Relaxed structures from a DFT study of a Si dangling bond (backed by two N and one O) near the interface of Si2N2O on Si(001)

They can include metastable forms and reference structures, such as a clean host or a free molecule. Learned potentials proposed many of the starting structures, and made any amorphous part.

A reaction's end (H11N51O25Si161), relaxed in r2SCAN:
248
Lattice="11.5491 0 0 0 11.5491 0 -0.0578 0.2343 28.0609" pbc="T T T"
N 11.311 0.269 0.139
O 7.377 7.484 0.106
N 3.546 3.516 0.343
Si 1.454 0.16 0.735
Si 9.512 3.895 0.721
Si 6.545 11.516 0.672
Si 5.143 3.779 0.939
Si 5.918 7.649 0.877
Si 9.723 0.119 0.982
Si 1.413 7.703 0.975
Si 10.519 7.792 1.006
Si 2.069 3.998 1.173
Si 5.811 1.841 2.095
Si 9.646 5.858 2.083
Si 5.973 9.665 2.1
Si 5.624 5.747 2.218
Si 9.784 9.677 2.243
Si 1.896 9.758 2.158
Si 1.67 1.966 2.326
Si 9.536 2.062 2.266
Si 1.925 5.927 2.413
Si 3.923 9.735 3.42
Si 3.788 1.9 3.455
Si 7.677 5.818 3.464
Si 7.624 1.991 3.587
Si 11.473 5.768 3.63
Si 7.808 9.618 3.561
Si 11.402 2.033 3.719
Si 3.847 5.913 3.71
Si 0.077 9.724 3.671
Si 3.846 0.047 4.886
Si 3.846 3.853 4.862
Si 7.683 3.931 4.902
Si 7.702 7.709 4.92
Si 3.887 7.876 4.941
Si 7.71 11.581 4.907
Si 11.519 0.082 5.02
Si 11.527 7.747 4.956
Si 11.491 3.922 5.051
Si 5.753 3.923 6.249
Si 1.94 0.066 6.294
Si 5.771 0.054 6.257
Si 1.944 3.885 6.269
Si 9.555 3.921 6.339
Si 9.605 7.739 6.326
Si 1.935 7.775 6.285
Si 5.79 7.787 6.313
Si 9.586 11.594 6.338
Si 5.778 2 7.612
Si 1.953 5.813 7.616
Si 5.751 5.824 7.643
Si 1.937 1.988 7.652
Si 9.589 1.987 7.674
Si 9.593 5.821 7.699
Si 1.912 9.694 7.658
Si 5.776 9.717 7.665
Si 9.586 9.675 7.692
Si -0.006 1.992 8.996
Si 3.862 2.014 8.993
Si 7.668 1.998 9.021
Si 0.023 5.789 8.983
Si 3.836 5.807 9.016
Si 7.66 5.816 9.037
Si -0.006 9.686 9.022
Si 3.843 9.707 9.021
Si 7.668 9.714 9.06
Si 0.018 7.713 10.319
Si 3.839 7.745 10.331
Si -0.003 0.087 10.364
Si 3.852 0.118 10.366
Si 7.671 0.11 10.412
Si 0.008 3.889 10.398
Si 3.832 3.894 10.417
Si 7.673 3.889 10.421
Si 7.656 7.753 10.358
Si 9.627 7.718 11.632
Si 9.628 0.097 11.726
Si 1.927 0.156 11.721
Si 1.93 7.75 11.691
Si 5.734 7.715 11.709
Si 5.74 0.119 11.775
Si 1.908 3.889 11.813
Si 5.746 3.871 11.796
Si 9.626 3.883 11.763
Si 9.638 9.645 12.942
Si 1.92 9.733 12.95
Si 5.709 9.667 12.985
Si 5.761 5.806 13.116
Si 1.936 5.863 13.111
Si 9.588 5.85 13.055
Si 9.67 1.972 13.176
Si 1.904 1.988 13.259
Si 5.734 2.002 13.257
Si 7.683 9.533 14.201
Si 3.787 9.69 14.335
Si 0.013 9.817 14.272
Si 11.506 5.98 14.383
Si 7.749 1.93 14.526
Si 3.865 5.792 14.507
Si 7.693 5.768 14.468
Si -0.02 2.031 14.685
Si 3.803 1.979 14.706
Si 7.675 11.358 15.589
Si 7.614 7.741 15.73
Si 3.793 7.795 15.715
Si -0.008 7.987 15.656
Si 0.013 4.178 15.842
Si 7.838 3.88 15.9
Si 3.812 11.436 15.903
Si 11.45 11.487 15.931
Si 3.82 3.995 16.083
Si 9.575 8.212 16.902
Si 5.861 10.685 16.888
Si 1.867 7.858 17.066
Si 5.665 8.17 17.058
Si 5.912 3.666 17.217
Si 1.838 11.103 17.24
Si 9.382 11.113 17.16
Si 9.753 4.408 17.319
Si 1.81 4.633 17.316
O 9.302 1.003 17.995
N 1.696 6.293 18.014
N 1.915 9.441 17.96
N 9.123 9.582 18.047
N 6.102 2.19 18.255
H 10.097 3.341 18.283
O 5.334 7.264 18.43
O 1.5 3.503 18.489
Si 9.783 6.572 18.458
N 1.942 0.659 18.587
N 6.327 4.69 18.615
Si 6.173 0.492 18.714
N 8.275 7.147 19.089
Si 1.738 2.2 19.411
Si 5.518 5.969 19.415
Si 8.865 1.456 19.478
Si 6.659 3.261 19.497
Si 8.321 8.843 19.47
N 11.033 7.039 19.64
N 4.874 11.209 19.596
Si 3.33 0.337 19.689
Si 1.125 6.546 19.664
Si 1.667 9.447 19.66
N 7.512 0.477 19.869
H 7.932 6.668 19.916
O 6.839 9.386 19.92
N 3.385 2.043 19.951
N 8.258 3.015 19.963
N 4.12 5.126 19.981
O 0.091 9.648 20.015
N 2.123 7.9 20.309
O 10.137 1.162 20.438
Si 4.13 3.401 20.65
N 2.529 10.623 20.579
Si 10.864 8.396 20.716
Si 5.533 10.006 20.733
O 5.723 3.116 20.835
N 1.345 5.308 20.774
O 6.286 6.456 20.828
N 0.82 2.481 20.935
N 9.246 8.783 20.938
Si 3.008 5.458 21.223
N 4.753 8.578 21.403
Si 7.506 0.333 21.584
Si 10.857 2.06 21.584
Si 8.447 3.265 21.679
O 10.06 3.49 21.784
Si 1.344 3.901 21.779
Si 3.105 8.11 21.758
N 3.062 3.866 21.858
N 6.042 11.124 21.984
H 7.708 4.438 22.124
Si 5.928 7.445 22.095
O 0.002 8.205 22.183
Si 2.428 10.768 22.25
N 8.728 10.976 22.33
N 8.048 1.769 22.483
N 3.076 6.572 22.492
Si 8.7 9.292 22.474
N 7.182 8.476 22.735
O 3.618 11.719 22.694
O 1.082 11.405 22.831
N 2.616 9.236 22.931
Si 5.135 0.318 23.202
N 10.764 1.414 23.208
Si 9.143 0.714 23.406
N 5.178 2.029 23.353
H 6.065 2.514 23.4
N 0.821 4.268 23.443
N 5.394 6.396 23.464
H 6.798 8.809 23.621
Si 11.12 8.087 23.743
Si 0.823 1.076 23.872
O 7.958 6.077 23.86
N 10.553 6.511 23.932
N 9.746 9.127 23.91
N 2.217 2.107 23.957
Si 3.787 5.963 23.968
Si 3.9 2.61 24.282
N 3.514 4.307 24.404
Si 11.333 5.114 24.437
Si 6.539 5.973 24.61
Si 2.272 9.308 24.581
Si 1.912 3.665 24.651
Si 9.224 5.958 24.814
N 0.911 8.241 24.849
H 1.938 10.687 24.813
N 5.383 11.375 24.813
N 8.509 11.562 24.897
N 9.879 4.365 25.004
H 5.28 10.418 25.12
O 6.563 4.47 25.217
Si 9.205 10.035 25.272
O 0.572 0.706 25.445
N 3.201 6.742 25.403
O 3.528 9.221 25.684
O 6.442 7.111 25.781
N 0.627 5.575 25.91
Si 1.512 6.989 25.895
N 4.162 2.133 25.962
Si 5.421 0.996 26.069
N 6.866 1.966 26.14
O 8.081 9.193 26.106
O 8.929 6.694 26.235
N 9.779 1.755 26.266
N 1.67 3.296 26.327
O 10.424 10.497 26.256
Si 8.251 0.986 26.36
Si 9.765 3.447 26.433
Si 10.942 0.506 26.525
H 1.779 11.131 26.459
Si 6.889 3.634 26.597
Si 7.71 7.706 26.607
Si 3.592 7.878 26.639
Si 3.022 2.585 27.161
Si 0.801 4.438 27.275
H 1.257 9.802 27.276
N 8.383 3.887 27.36
N 2.026 7.667 27.411
N 1.811 10.65 27.355
O 5.449 11.659 27.449
H 2.783 10.377 27.459
O 5.823 4.275 27.585
H 10.082 8.165 27.644
N 10.798 3.957 27.689
O 4.741 8.016 27.731
O 2.568 1.24 27.933
N 8.15 0.307 27.999

A reaction's end (H11N51O25Si161), relaxed in r2SCAN:
248
Lattice="11.5491 0 0 0 11.5491 0 -0.0578 0.2343 28.0609" pbc="T T T"
O 7.376 7.469 0.093
N 11.322 0.251 0.173
N 3.509 3.312 0.383
Si 9.489 3.909 0.738
Si 6.529 11.468 0.666
Si 1.384 0.333 0.894
Si 5.107 3.692 0.941
Si 5.916 7.604 0.87
Si 1.398 7.744 0.866
Si 9.689 0.089 0.986
Si 10.501 7.793 0.97
Si 2.076 4.006 1.146
Si 1.905 9.791 2.013
Si 5.819 1.794 2.106
Si 9.639 5.868 2.083
Si 5.965 9.626 2.09
Si 5.607 5.696 2.203
Si 9.767 9.656 2.237
Si 9.518 2.051 2.255
Si 1.679 2.076 2.419
Si 1.933 5.975 2.355
Si 3.9 9.746 3.367
Si 3.814 1.907 3.488
Si 7.662 5.804 3.455
Si 7.623 1.976 3.597
Si 11.489 5.771 3.597
Si 7.793 9.607 3.558
Si 0.103 9.733 3.601
Si 11.36 2.029 3.739
Si 3.834 5.922 3.688
Si 3.838 3.875 4.867
Si 7.679 3.926 4.9
Si 7.688 7.699 4.912
Si -0.009 7.759 4.915
Si 3.869 7.89 4.911
Si 3.834 11.581 4.88
Si 7.704 11.566 4.908
Si 11.517 0.06 5.004
Si 11.481 3.937 5.042
Si 5.748 3.932 6.249
Si 1.93 0.062 6.29
Si 1.932 3.887 6.267
Si 9.55 3.926 6.337
Si 9.61 7.744 6.295
Si 1.929 7.78 6.271
Si 5.772 7.797 6.296
Si 5.762 11.599 6.253
Si 9.585 11.584 6.331
Si 1.926 1.989 7.647
Si 5.766 2.002 7.605
Si 1.942 5.82 7.609
Si 5.738 5.836 7.636
Si 9.587 1.985 7.663
Si 9.591 5.833 7.687
Si 1.902 9.693 7.655
Si 5.766 9.716 7.664
Si 9.581 9.668 7.685
Si -0.015 1.994 8.994
Si 3.851 2.017 8.99
Si 7.662 2.001 9.012
Si 0.014 5.795 8.98
Si 3.825 5.812 9.011
Si 7.654 5.829 9.027
Si -0.016 9.685 9.02
Si 3.833 9.71 9.019
Si 7.662 9.716 9.055
Si 0.007 7.717 10.321
Si 3.827 7.749 10.33
Si -0.014 0.089 10.363
Si 3.839 0.122 10.364
Si 7.664 0.114 10.408
Si -0.002 3.894 10.396
Si 3.82 3.899 10.414
Si 7.666 3.897 10.412
Si 7.647 7.759 10.359
Si 9.616 7.726 11.638
Si 9.618 0.103 11.728
Si 1.915 0.161 11.721
Si 5.721 7.721 11.707
Si 1.919 7.756 11.693
Si 5.729 0.125 11.771
Si 1.897 3.895 11.814
Si 5.736 3.878 11.791
Si 9.616 3.89 11.764
Si 9.628 9.653 12.949
Si 1.906 9.74 12.952
Si 5.693 9.673 12.983
Si 5.749 5.812 13.116
Si 1.923 5.87 13.114
Si 9.578 5.858 13.061
Si 9.661 1.979 13.181
Si 1.891 1.994 13.261
Si 5.722 2.008 13.255
Si 7.665 9.538 14.2
Si 3.771 9.7 14.337
Si 0.004 9.825 14.282
Si 11.497 5.995 14.393
Si 7.735 1.935 14.528
Si 3.851 5.804 14.509
Si 7.679 5.772 14.471
Si -0.028 2.038 14.696
Si 3.789 1.986 14.708
Si 7.654 11.362 15.59
Si 7.596 7.748 15.729
Si 3.774 7.808 15.72
Si -0.014 8.001 15.675
Si 7.821 3.883 15.906
Si 0.007 4.193 15.851
Si 3.793 11.443 15.911
Si 11.443 11.49 15.947
Si 3.805 4.006 16.084
Si 9.554 8.222 16.902
Si 5.84 10.693 16.894
Si 1.861 7.877 17.098
Si 5.648 8.179 17.058
Si 5.89 3.671 17.223
Si 9.362 11.114 17.159
Si 9.74 4.414 17.32
Si 1.804 4.655 17.331
Si 1.83 11.105 17.271
O 9.278 1.017 17.973
N 1.7 6.314 18.041
N 1.914 9.452 18.005
N 9.095 9.587 18.051
N 6.074 2.193 18.262
H 10.089 3.35 18.286
O 5.312 7.273 18.428
O 1.498 3.511 18.489
Si 9.767 6.578 18.451
N 1.93 0.656 18.618
N 6.298 4.698 18.619
Si 6.141 0.493 18.725
N 8.255 7.144 19.081
Si 1.734 2.21 19.414
Si 5.495 5.985 19.421
Si 8.845 1.464 19.458
Si 6.634 3.268 19.499
Si 8.287 8.839 19.472
N 11.018 7.05 19.627
N 4.844 11.207 19.615
Si 3.306 0.344 19.743
Si 1.114 6.567 19.691
Si 1.646 9.469 19.712
N 7.505 0.468 19.854
H 7.915 6.662 19.908
O 6.802 9.374 19.922
N 3.377 2.058 19.963
N 8.235 3.017 19.951
N 4.1 5.148 19.998
O 0.059 9.664 20.023
O 10.126 1.174 20.407
N 2.099 7.927 20.37
Si 4.115 3.423 20.66
Si 10.833 8.401 20.703
N 2.484 10.651 20.655
O 5.708 3.133 20.842
N 1.326 5.319 20.788
O 6.264 6.487 20.826
Si 5.508 10.005 20.751
N 0.815 2.484 20.929
N 9.213 8.772 20.938
Si 2.988 5.484 21.244
N 4.715 8.599 21.456
Si 7.52 0.318 21.568
Si 10.845 2.068 21.559
Si 8.432 3.261 21.666
O 10.045 3.496 21.762
Si 1.335 3.9 21.782
N 3.05 3.885 21.868
Si 3.06 8.146 21.856
N 6.056 11.125 21.975
H 7.691 4.429 22.12
Si 5.904 7.455 22.111
O -0.034 8.179 22.16
Si 2.438 10.783 22.341
N 8.739 10.963 22.328
N 8.049 1.759 22.462
N 3.042 6.582 22.531
Si 8.698 9.279 22.487
O 3.656 0.2 22.678
N 7.17 8.477 22.752
O 1.117 11.356 23.029
N 2.597 9.278 23.063
Si 5.177 0.343 23.193
N 10.76 1.409 23.168
Si 9.145 0.714 23.388
N 5.181 2.053 23.365
H 6.055 2.558 23.442
N 0.794 4.232 23.434
N 5.374 6.379 23.455
H 6.774 8.832 23.624
Si 11.112 8 23.718
O 7.916 6.047 23.846
Si 0.794 1.119 23.904
N 10.494 6.442 23.883
N 9.764 9.105 23.927
N 2.201 2.125 23.955
Si 3.78 5.939 23.978
Si 3.875 2.602 24.283
N 3.498 4.288 24.411
Si 11.284 5.06 24.41
Si 6.508 5.965 24.611
Si 1.89 3.679 24.678
N 0.948 7.977 24.726
Si 2.216 9.2 24.748
Si 9.183 5.925 24.795
N 5.511 11.386 24.787
N 8.52 11.58 24.885
N 9.83 4.331 25.009
H 2.815 11.737 25.046
H 5.424 10.419 25.074
H 3.392 11.297 25.149
O 6.532 4.47 25.235
Si 9.191 10.041 25.264
O 0.482 0.881 25.468
N 3.237 6.631 25.456
O 3.706 9.089 25.549
O 6.424 7.109 25.774
N 0.641 5.451 25.867
Si 1.548 6.858 25.872
N 1.472 10.118 25.93
N 4.151 2.089 25.963
Si 5.441 0.989 26.06
O 8.056 9.196 26.086
N 6.865 1.976 26.159
O 8.916 6.694 26.205
H 0.516 9.93 26.157
O 10.34 10.551 26.316
Si 8.234 0.976 26.367
N 9.735 1.767 26.354
N 1.668 3.228 26.35
H 1.892 10.89 26.41
Si 9.72 3.456 26.46
Si 10.928 0.548 26.561
Si 6.861 3.642 26.616
Si 7.698 7.705 26.589
Si 3.616 7.849 26.619
Si 2.971 2.43 27.152
Si 0.787 4.37 27.267
N 8.347 3.928 27.389
N 2.036 7.594 27.369
O 5.445 11.65 27.439
O 5.758 4.249 27.587
H 10.026 8.168 27.622
N 10.772 3.961 27.705
O 2.415 0.997 27.778
O 4.726 7.967 27.757
N 8.126 0.27 28.002

A reaction's end (H11N51O25Si161), relaxed in HSE06:
248
Lattice="11.5491 0 0 0 11.5491 0 -0.0578 0.2343 28.0609" pbc="T T T"
N 11.309 0.263 0.133
O 7.363 7.495 0.095
N 3.552 3.504 0.35
Si 1.45 0.154 0.727
Si 9.525 3.894 0.729
Si 6.552 11.528 0.673
Si 5.909 7.65 0.871
Si 9.725 0.121 0.977
Si 5.143 3.77 0.957
Si 1.407 7.696 0.975
Si 10.515 7.789 1.027
Si 2.076 3.989 1.174
Si 5.815 1.837 2.114
Si 9.649 5.853 2.098
Si 5.972 9.669 2.096
Si 5.624 5.748 2.222
Si 9.785 9.682 2.249
Si 1.891 9.755 2.155
Si 1.673 1.957 2.321
Si 9.543 2.059 2.27
Si 1.927 5.922 2.414
Si 3.921 9.736 3.417
Si 3.787 1.895 3.459
Si 7.676 5.817 3.47
Si 7.632 1.991 3.595
Si 11.477 5.765 3.635
Si 7.805 9.619 3.562
Si 11.408 2.031 3.722
Si 3.847 5.914 3.713
Si 0.077 9.724 3.674
Si 3.845 0.044 4.89
Si 3.846 3.851 4.861
Si 7.685 3.931 4.908
Si 7.702 7.71 4.922
Si 3.885 7.879 4.941
Si 7.711 11.579 4.91
Si 11.521 0.081 5.023
Si 11.527 7.746 4.957
Si 11.495 3.92 5.055
Si 1.94 0.064 6.298
Si 5.771 0.054 6.258
Si 1.947 3.883 6.272
Si 5.752 3.922 6.25
Si 9.558 3.92 6.342
Si 9.605 7.739 6.326
Si 1.935 7.776 6.286
Si 5.789 7.787 6.314
Si 9.588 11.593 6.34
Si 5.777 1.999 7.613
Si 1.953 5.813 7.616
Si 5.75 5.824 7.642
Si 1.937 1.988 7.654
Si 9.589 1.986 7.675
Si 9.593 5.822 7.7
Si 1.911 9.694 7.66
Si 5.776 9.716 7.666
Si 9.587 9.674 7.693
Si -0.006 1.992 8.996
Si 3.861 2.014 8.995
Si 7.667 1.997 9.021
Si 0.023 5.789 8.983
Si 3.836 5.807 9.016
Si 7.659 5.815 9.036
Si -0.007 9.685 9.023
Si 3.842 9.708 9.021
Si 7.668 9.714 9.059
Si 0.018 7.713 10.318
Si 3.838 7.746 10.33
Si -0.005 0.087 10.364
Si 3.85 0.118 10.366
Si 7.67 0.11 10.412
Si 0.007 3.889 10.398
Si 3.83 3.894 10.417
Si 7.672 3.889 10.421
Si 7.655 7.753 10.357
Si 9.626 7.718 11.63
Si 9.627 0.097 11.725
Si 1.926 0.156 11.72
Si 1.929 7.749 11.69
Si 5.732 7.718 11.706
Si 5.738 0.121 11.774
Si 1.907 3.888 11.813
Si 5.744 3.872 11.794
Si 9.625 3.883 11.763
Si 9.639 9.644 12.94
Si 1.92 9.733 12.947
Si 5.707 9.668 12.984
Si 5.758 5.809 13.111
Si 1.934 5.863 13.11
Si 9.587 5.851 13.053
Si 9.669 1.971 13.175
Si 1.901 1.987 13.258
Si 5.731 2.002 13.255
Si 7.682 9.535 14.197
Si 3.785 9.688 14.334
Si 0.013 9.817 14.27
Si 11.505 5.982 14.383
Si 7.745 1.933 14.522
Si 3.863 5.793 14.503
Si 7.688 5.773 14.46
Si -0.022 2.029 14.684
Si 3.8 1.976 14.703
Si 7.671 11.359 15.585
Si 7.612 7.746 15.724
Si 3.788 7.795 15.714
Si -0.011 7.989 15.656
Si 0.008 4.179 15.84
Si 7.829 3.886 15.891
Si 3.808 11.431 15.902
Si 11.449 11.484 15.931
Si 3.817 3.993 16.075
Si 9.568 8.22 16.9
Si 5.859 10.679 16.886
Si 1.863 7.856 17.069
Si 5.666 8.166 17.051
Si 5.908 3.659 17.216
Si 1.839 11.097 17.247
Si 9.378 11.113 17.156
Si 9.741 4.42 17.305
Si 1.807 4.63 17.314
O 9.3 0.995 17.999
N 1.693 6.291 18.012
N 1.915 9.438 17.964
N 9.121 9.586 18.039
N 6.099 2.185 18.251
H 10.062 3.351 18.271
O 5.341 7.249 18.416
O 1.507 3.491 18.478
Si 9.781 6.581 18.452
N 1.949 0.651 18.595
N 6.321 4.678 18.612
Si 6.17 0.489 18.714
N 8.277 7.156 19.083
Si 1.742 2.197 19.413
Si 5.516 5.961 19.408
Si 8.86 1.452 19.477
Si 6.654 3.251 19.494
Si 8.324 8.85 19.463
N 11.033 7.037 19.634
N 4.876 11.208 19.594
Si 3.332 0.332 19.693
Si 1.125 6.543 19.662
Si 1.672 9.443 19.664
N 7.506 0.478 19.868
H 7.92 6.678 19.903
O 6.843 9.394 19.918
N 3.383 2.038 19.957
N 8.256 3.01 19.956
N 4.12 5.117 19.977
O 0.101 9.642 20.022
N 2.125 7.894 20.307
O 10.132 1.163 20.436
Si 4.13 3.401 20.646
N 2.542 10.613 20.587
Si 10.866 8.392 20.711
Si 5.538 10.011 20.734
O 5.72 3.111 20.83
N 1.349 5.306 20.77
O 6.278 6.455 20.819
N 0.818 2.484 20.93
N 9.25 8.793 20.928
Si 3.009 5.458 21.217
N 4.757 8.582 21.402
Si 7.505 0.334 21.583
Si 10.855 2.06 21.579
Si 8.447 3.257 21.669
O 10.057 3.486 21.776
Si 1.347 3.898 21.779
Si 3.11 8.112 21.751
N 3.063 3.868 21.856
N 6.04 11.129 21.985
H 7.708 4.43 22.116
Si 5.926 7.442 22.088
O -0.012 8.187 22.18
Si 2.434 10.762 22.259
N 8.722 10.976 22.331
N 8.052 1.765 22.477
N 3.092 6.573 22.48
Si 8.7 9.292 22.465
N 7.186 8.469 22.724
O 3.623 11.703 22.721
O 1.093 11.415 22.829
N 2.609 9.226 22.93
Si 5.141 0.319 23.212
N 10.766 1.412 23.199
Si 9.146 0.715 23.398
N 5.175 2.029 23.359
H 6.057 2.519 23.392
N 0.817 4.269 23.44
N 5.397 6.398 23.464
H 6.808 8.792 23.613
Si 11.111 8.082 23.74
Si 0.825 1.082 23.867
O 7.959 6.066 23.864
N 10.548 6.51 23.947
N 9.743 9.13 23.902
N 2.212 2.12 23.957
Si 3.789 5.965 23.961
Si 3.893 2.612 24.283
N 3.511 4.313 24.401
Si 11.33 5.111 24.437
Si 6.541 5.984 24.615
Si 2.262 9.294 24.579
Si 1.911 3.678 24.654
Si 9.22 5.954 24.825
N 0.903 8.23 24.843
H 1.909 10.671 24.808
N 5.401 11.384 24.822
N 8.52 11.573 24.895
N 9.882 4.368 25.016
H 5.271 10.434 25.136
O 6.564 4.496 25.249
Si 9.208 10.043 25.262
O 0.569 0.708 25.438
N 3.198 6.753 25.391
O 3.514 9.226 25.688
O 6.445 7.139 25.765
N 0.647 5.556 25.899
Si 1.511 6.983 25.886
N 4.164 2.139 25.96
Si 5.432 1.013 26.068
N 6.877 1.979 26.139
O 8.093 9.2 26.101
O 8.919 6.697 26.238
O 10.425 10.502 26.247
N 9.785 1.76 26.269
N 1.678 3.293 26.328
Si 8.258 0.994 26.361
Si 9.773 3.45 26.443
Si 10.942 0.506 26.519
H 1.752 11.117 26.455
Si 6.901 3.642 26.612
Si 7.71 7.719 26.602
Si 3.581 7.881 26.637
Si 3.024 2.582 27.163
Si 0.811 4.432 27.274
H 1.265 9.793 27.298
N 8.396 3.887 27.373
N 2.015 7.662 27.405
H 2.781 10.396 27.45
N 1.805 10.649 27.356
O 5.458 11.686 27.453
O 5.84 4.258 27.616
N 10.807 3.962 27.694
O 4.725 8.004 27.733
H 10.07 8.153 27.667
O 2.561 1.239 27.93
N 8.154 0.316 27.999
